Relaxed structures from a DFT study of an O vacancy near the interface of amorphous Al2O3 on ZnO(11-20)

They can include metastable forms and reference structures, such as a clean host or a free molecule. Learned potentials proposed many of the starting structures, and made any amorphous part.

A reaction's end (Al50H2O138Zn64), relaxed in r2SCAN:
254
Lattice="11.2082 0 0 0 10.4233 0 0 0 24.4161" pbc="T T T"
Zn 7.52 2.703 0.281
O 3.938 7.169 0.542
O 9.646 1.733 0.624
Zn 3.824 5.168 0.649
O 7.554 10.059 0.607
Zn 9.544 10.202 0.604
O 7.537 4.613 0.734
Zn 1.855 2.624 0.814
O 1.864 4.632 0.793
Zn 1.996 7.934 0.788
Zn 7.631 7.941 0.839
O 1.991 9.834 0.811
O 3.775 2.088 0.873
O 9.463 7.283 0.86
Zn 3.741 0.082 0.953
Zn 9.294 5.251 0.951
O 6.717 2.096 2.208
Zn 6.727 0.143 2.312
Zn 10.34 2.539 2.267
O 4.725 4.665 2.319
Zn 6.631 5.223 2.28
Zn 4.826 7.821 2.273
O 10.387 9.781 2.349
O 1.03 1.982 2.416
Zn 4.88 2.701 2.412
O 10.407 4.534 2.384
O 1.134 7.195 2.447
O 6.679 7.218 2.376
Zn 10.49 7.828 2.428
O 4.877 9.81 2.353
Zn 1.03 10.421 2.359
Zn 1.031 5.243 2.501
O 9.468 1.982 3.939
Zn 7.611 2.643 3.865
O 7.583 4.613 3.941
O 3.921 7.226 3.93
O 7.617 9.809 3.905
Zn 3.912 0.005 3.97
Zn 9.479 0.008 3.954
O 3.909 1.988 3.967
Zn 2.033 2.594 3.989
O 2.029 4.572 4.029
Zn 9.456 5.185 4.004
Zn 3.876 5.251 3.986
O 9.489 7.163 3.984
Zn 7.628 7.825 3.978
Zn 2.062 7.861 4.03
O 2.039 9.827 3.981
Zn 6.719 0 5.545
O 6.714 1.979 5.521
Zn 10.433 2.589 5.539
O 1.094 1.973 5.603
Zn 4.853 2.613 5.577
O 4.823 4.591 5.586
O 10.437 4.564 5.593
Zn 1.088 5.203 5.64
Zn 6.695 5.216 5.57
O 1.12 7.181 5.625
O 6.715 7.191 5.606
Zn 4.857 7.818 5.567
Zn 10.457 7.807 5.557
O 4.854 9.792 5.568
O 10.442 9.784 5.556
Zn 1.096 10.422 5.59
Zn 7.655 2.577 7.143
O 9.524 7.146 7.149
O 7.662 9.765 7.147
O 9.52 1.945 7.17
O 3.922 1.967 7.187
Zn 2.055 2.595 7.195
O 2.045 4.568 7.239
O 7.642 4.553 7.168
Zn 3.909 5.198 7.221
Zn 9.513 5.171 7.226
O 3.947 7.174 7.201
Zn 2.085 7.802 7.222
Zn 7.665 7.788 7.223
O 2.06 9.776 7.181
Zn 3.924 10.411 7.179
Zn 9.521 10.394 7.187
Zn 10.53 7.789 8.691
O 6.747 1.922 8.777
O 1.142 1.952 8.824
Zn 10.469 2.537 8.776
Zn 4.893 2.58 8.783
O 10.468 4.507 8.824
O 4.833 4.557 8.845
Zn 6.704 5.18 8.773
Zn 4.893 7.789 8.819
O 4.874 9.763 8.772
O 10.482 9.761 8.793
Zn 1.134 10.397 8.798
Zn 6.748 10.363 8.783
Zn 1.115 5.168 8.87
O 1.182 7.148 8.856
O 6.753 7.15 8.864
O 9.599 7.069 10.226
O 7.648 4.518 10.344
O 7.703 9.664 10.342
O 9.544 1.864 10.398
O 3.987 1.961 10.409
Zn 7.684 2.545 10.378
Zn 2.13 2.598 10.385
Zn 2.171 7.756 10.437
O 2.087 9.722 10.361
Zn 3.939 10.394 10.377
O 2.029 4.576 10.51
Zn 9.53 5.1 10.458
Zn 3.923 5.158 10.491
O 4.033 7.134 10.467
Zn 7.743 7.692 10.487
Zn 9.552 10.299 10.454
Zn 10.548 7.713 11.848
O 4.921 9.714 11.94
O 1.237 1.822 12.005
O 6.77 1.802 12.031
Zn 10.558 2.41 11.959
Zn 6.805 10.198 12.034
Zn 4.891 2.535 12.088
O 10.45 4.393 12.107
Zn 6.792 5.075 12.056
Zn 4.988 7.713 12.129
O 10.548 9.67 12.089
Zn 1.228 10.255 12.065
O 4.88 4.545 12.152
Zn 1.098 5.133 12.236
O 1.239 7.185 12.189
O 6.875 7.045 12.309
H 9.332 6.922 12.543
O 8.017 4.022 13.078
O 8.05 9.325 13.197
O 2.626 9.449 13.21
O 3.675 1.604 13.33
O 9.329 1.452 13.417
Al 7.764 2.352 13.424
O 2.438 4.165 13.372
O 3.756 6.811 13.407
Al 2.112 2.406 13.496
Al 4.136 10.325 13.516
Al 8.117 7.565 13.634
Al 2.285 7.784 13.56
Al 9.597 4.718 13.746
Al 3.952 5.049 13.702
Al 9.641 9.944 13.758
O 0.148 5.495 14.3
H 8.757 6.002 14.274
O 0.631 2.791 14.376
O 9.849 8.189 14.53
O 5.476 9.961 14.507
O 11.101 0.182 14.603
O 6.865 1.892 14.854
Al 10.434 1.878 14.864
O 4.893 4.101 14.854
O 1.305 8.093 15.049
O 9.499 3.53 15.074
Al 11.096 7.024 15.099
Al 1.283 4.289 15.331
Al 6.812 0.136 15.398
O 7.513 7.543 15.387
O 2.803 5.524 15.601
O 8.607 10.143 15.63
Al 1.009 9.822 15.727
O 2.43 0.334 15.801
Al 6.166 3.169 15.93
O 2.411 3.037 16.088
O 6.829 4.875 16.232
Al 9 8.114 16.22
Al 3.793 4.088 16.303
Al 6.4 6.595 16.397
O 4.97 7.657 16.357
O 10.156 1.77 16.633
O 10.278 6.846 16.621
Al 9.901 3.529 16.802
O 0.217 4.454 16.784
Al 3.135 1.497 16.936
O 4.684 2.594 16.913
Al 3.452 6.693 16.98
O 6.349 0.025 17.091
Al 9.459 0.201 17.183
O 11.067 9.685 17.194
O 7.279 2.755 17.345
O 4.456 5.286 17.523
O 1.72 6.747 17.697
Al 5.002 9.088 17.659
O 8.759 8.794 17.831
O 3.939 0.045 17.921
Al 7.367 4.601 17.919
Al 0.114 5.924 17.943
O 7.147 6.559 18.044
Al 6.98 1.269 18.228
O 9.137 4.426 18.151
O 3.838 7.856 18.419
O 2.134 1.568 18.542
O 8.638 0.775 18.66
Al 7.572 8.05 18.915
Al 11.044 8.997 18.867
O 2.756 4.117 19.012
Al 4.474 4.477 19.106
Al 2.307 7.595 19.135
Al 2.805 0.085 19.242
Al 1.298 3.031 19.189
O 10.689 7.27 19.153
O 6.118 9.059 19.177
O 6.233 4.15 19.253
O 0.33 4.72 19.333
O 1.589 9.195 19.307
O 10.834 2.364 19.391
Al 9.938 3.942 19.74
O 6.256 1.467 19.929
Al 9.653 1.26 20.133
O 10.36 9.939 20.211
O 8.623 2.779 20.353
Al 6.947 3.124 20.538
O 2.154 6.611 20.51
O 8.146 7.697 20.538
Al 5.708 10.238 20.458
Al 9.8 6.936 20.666
O 3.905 10.27 20.696
Al 2.349 4.785 20.758
O 4.201 4.716 20.861
O 9.481 5.213 20.935
O 1.677 3.065 20.973
O 6.879 4.372 21.833
O 11.025 7.627 21.793
O 6.638 9.646 21.852
O 10.125 1.162 22.006
Al 10.863 9.912 21.972
O 1.371 0.139 22.052
Al 7.103 7.774 22.141
Al 5.3 5.076 22.165
O 5.458 6.835 22.178
Al 1.601 7.098 22.164
Al 1.622 1.94 22.262
O 1.859 5.289 22.44
Al 3.132 10.1 22.368
Al 8.644 4.926 22.523
O 2.931 8.261 22.563
O 3.29 1.569 22.748
O 8.469 6.77 22.822
O 8.782 3.297 23.153
Al 10.109 2.252 23.41
Al 4.578 7.918 23.431
O 10.142 9.214 23.457
O 6.118 1.571 23.649
O 0.664 2.707 23.571
O 4.635 4.166 23.556
O 10.308 5.317 23.625
Al 10.209 7.358 23.574
O 4.513 9.804 23.6
Al 6.357 10.161 23.618
Al 4.547 2.389 23.697
Al 0.848 5.13 23.831
O 6.39 8.248 23.83
O 0.862 7.012 23.948

A reaction's end (Al50O138Zn64), relaxed in r2SCAN:
252
Lattice="11.2082 0 0 0 10.4233 0 0 0 24.4161" pbc="T T T"
Zn 7.522 2.72 0.258
O 3.939 7.179 0.516
O 9.679 1.749 0.593
Zn 3.828 5.179 0.62
O 7.56 10.071 0.587
Zn 9.554 10.217 0.596
O 7.543 4.634 0.698
O 3.782 2.099 0.848
Zn 1.863 2.638 0.797
O 1.866 4.638 0.756
O 9.468 7.298 0.843
Zn 1.988 7.931 0.775
Zn 7.631 7.954 0.818
O 1.993 9.832 0.808
Zn 3.739 0.091 0.935
Zn 9.302 5.266 0.944
O 6.726 2.103 2.186
Zn 6.731 0.147 2.3
Zn 10.346 2.538 2.261
O 4.728 4.667 2.288
Zn 6.636 5.227 2.257
Zn 4.824 7.826 2.259
O 4.877 9.816 2.335
O 10.382 9.788 2.347
O 1.039 1.984 2.393
Zn 4.884 2.701 2.398
O 10.407 4.537 2.371
O 1.126 7.197 2.434
O 6.681 7.224 2.355
Zn 10.48 7.832 2.435
Zn 1.032 10.418 2.358
Zn 1.035 5.245 2.472
O 3.909 1.981 3.946
O 9.476 1.977 3.932
Zn 7.616 2.638 3.854
O 7.585 4.611 3.916
O 3.914 7.222 3.909
O 7.613 9.807 3.895
Zn 9.48 -0.001 3.969
Zn 2.03 2.585 3.987
O 2.026 4.566 4.004
Zn 3.874 5.245 3.959
Zn 9.46 5.182 4
O 9.489 7.163 3.998
Zn 7.624 7.821 3.969
Zn 2.049 7.852 4.031
O 2.031 9.821 3.984
Zn 3.907 10.42 3.96
O 6.716 1.968 5.505
Zn 10.433 2.572 5.549
Zn 6.714 10.41 5.543
O 1.097 1.959 5.602
Zn 4.85 2.597 5.565
O 4.823 4.578 5.555
O 10.434 4.551 5.589
Zn 1.088 5.187 5.625
Zn 6.695 5.202 5.551
O 1.107 7.166 5.623
O 6.707 7.179 5.593
Zn 4.844 7.805 5.558
Zn 10.44 7.789 5.602
O 4.846 9.78 5.559
O 10.429 9.77 5.576
Zn 1.086 10.404 5.602
Zn 7.662 2.555 7.131
O 7.647 4.534 7.143
O 7.649 9.747 7.146
O 3.921 1.945 7.172
O 9.527 1.919 7.18
Zn 2.05 2.564 7.216
O 2.042 4.542 7.22
Zn 3.904 5.178 7.19
Zn 9.518 5.153 7.231
O 9.518 7.132 7.212
O 3.92 7.156 7.181
Zn 2.049 7.777 7.244
Zn 7.653 7.771 7.215
O 2.04 9.755 7.198
Zn 3.907 10.388 7.175
Zn 9.516 10.362 7.229
O 6.749 1.902 8.761
Zn 10.477 2.499 8.799
Zn 4.89 2.554 8.773
O 4.847 4.535 8.803
O 10.463 4.479 8.828
Zn 6.719 5.153 8.756
Zn 10.482 7.741 8.82
Zn 4.854 7.767 8.807
O 4.855 9.741 8.771
O 10.455 9.718 8.841
Zn 6.732 10.342 8.785
Zn 1.105 10.365 8.822
O 1.153 1.923 8.853
Zn 1.114 5.126 8.856
O 1.143 7.108 8.868
O 6.724 7.129 8.851
Zn 7.734 2.489 10.344
O 7.67 4.467 10.318
O 9.587 1.805 10.425
O 3.99 1.924 10.392
Zn 3.918 5.145 10.421
O 9.556 7.04 10.391
O 3.952 7.124 10.44
O 2.035 9.703 10.402
O 7.692 9.678 10.356
Zn 3.888 10.359 10.37
Zn 2.118 2.523 10.47
O 2.051 4.517 10.475
Zn 9.544 5.061 10.474
Zn 2.061 7.735 10.486
Zn 7.706 7.709 10.456
Zn 9.581 10.219 10.558
O 4.924 9.737 11.928
O 6.81 1.869 12.031
Zn 10.629 2.351 11.987
Zn 6.807 5.087 11.979
Zn 6.806 10.251 12.04
O 1.297 1.773 12.128
Zn 4.895 2.495 12.055
O 10.525 4.344 12.084
O 4.904 4.518 12.073
Zn 4.907 7.741 12.069
Zn 1.149 10.204 12.134
Zn 1.162 5.105 12.174
O 1.182 7.14 12.243
O 6.781 7.059 12.231
Zn 10.282 7.458 12.209
O 10.488 9.548 12.211
O 8.042 4.192 13.147
O 8.014 9.308 13.215
O 2.643 9.415 13.198
O 9.314 1.548 13.405
O 3.725 1.619 13.361
Al 7.777 2.481 13.422
O 2.45 4.186 13.379
O 3.751 6.787 13.395
Al 7.969 7.565 13.537
Al 4.132 10.328 13.505
Al 4.002 5.028 13.574
Al 2.277 7.759 13.559
Al 2.166 2.404 13.709
Al 9.711 4.776 13.679
Al 9.575 9.938 13.882
O 0.564 2.865 14.359
O 0.138 5.535 14.368
O 5.484 9.998 14.497
O 11.088 0.23 14.605
O 6.798 2.007 14.799
O 4.908 4.228 14.845
O 9.86 8.263 14.79
Al 10.394 1.921 14.853
O 9.508 3.668 15.104
O 1.347 8.117 15.082
Al 11.139 7.075 15.169
Al 1.272 4.329 15.313
O 7.531 7.26 15.272
Al 6.793 0.264 15.357
O 8.564 10.4 15.505
O 2.429 0.363 15.721
O 2.715 5.551 15.701
Al 0.995 9.855 15.713
O 2.507 2.99 15.786
Al 6.155 3.209 15.942
Al 3.776 4.155 16.25
O 6.861 4.839 16.248
O 4.976 7.704 16.309
Al 8.934 7.746 16.288
Al 6.297 6.51 16.385
O 10.162 1.793 16.623
O 10.301 6.659 16.658
Al 9.972 3.543 16.811
Al 3.165 1.51 16.851
O 4.656 2.686 16.92
O 0.353 4.362 16.888
Al 3.435 6.749 16.968
O 6.348 0.073 17.053
Al 9.445 0.162 17.087
O 11.093 9.71 17.204
O 7.283 2.741 17.349
O 4.537 5.374 17.461
Al 5.032 9.138 17.595
O 1.725 6.822 17.735
O 8.69 8.799 17.657
O 3.946 0.08 17.851
Al 7.426 4.565 17.906
Al 0.181 5.912 17.998
O 7.224 6.596 17.952
Al 7.026 1.255 18.222
O 9.191 4.431 18.158
O 2.148 1.611 18.431
O 3.877 7.907 18.388
O 8.675 0.73 18.624
O 2.772 4.165 18.876
Al 7.579 8.093 18.861
Al 11.114 9.036 18.868
Al 4.499 4.502 19.034
Al 1.321 3.056 19.11
O 10.68 7.316 19.135
Al 2.369 7.667 19.148
O 6.136 9.107 19.132
Al 2.837 0.155 19.192
O 6.26 4.186 19.227
O 1.639 9.258 19.309
O 10.86 2.397 19.368
O 0.387 4.762 19.423
Al 9.964 3.958 19.758
O 6.281 1.483 19.909
Al 9.68 1.267 20.087
O 10.39 9.956 20.198
O 8.637 2.782 20.314
Al 5.723 10.263 20.436
Al 6.963 3.142 20.515
O 2.188 6.659 20.494
O 8.14 7.73 20.487
Al 2.317 4.819 20.672
Al 9.79 6.968 20.652
O 3.918 10.315 20.656
O 4.187 4.741 20.782
O 1.765 3.049 20.88
O 9.467 5.238 20.916
O 6.869 4.388 21.805
O 11.03 7.639 21.774
O 6.641 9.661 21.828
O 1.382 0.175 22.037
O 10.137 1.186 21.976
Al 10.879 9.941 21.964
Al 5.278 5.091 22.106
O 5.452 6.853 22.142
Al 1.602 7.107 22.149
Al 7.097 7.794 22.11
Al 1.647 1.981 22.215
Al 3.139 10.125 22.339
O 1.822 5.284 22.367
Al 8.639 4.95 22.514
O 2.931 8.286 22.538
O 3.302 1.589 22.725
O 8.476 6.804 22.78
O 8.777 3.308 23.117
Al 10.115 2.277 23.377
Al 4.576 7.934 23.408
O 10.165 9.233 23.446
O 0.672 2.781 23.506
O 4.62 4.185 23.505
O 6.125 1.587 23.626
O 10.295 5.332 23.602
Al 10.223 7.372 23.558
O 4.516 9.822 23.575
Al 6.361 10.175 23.6
Al 4.555 2.408 23.673
Al 0.839 5.092 23.779
O 6.39 8.26 23.804
O 0.874 6.999 23.921
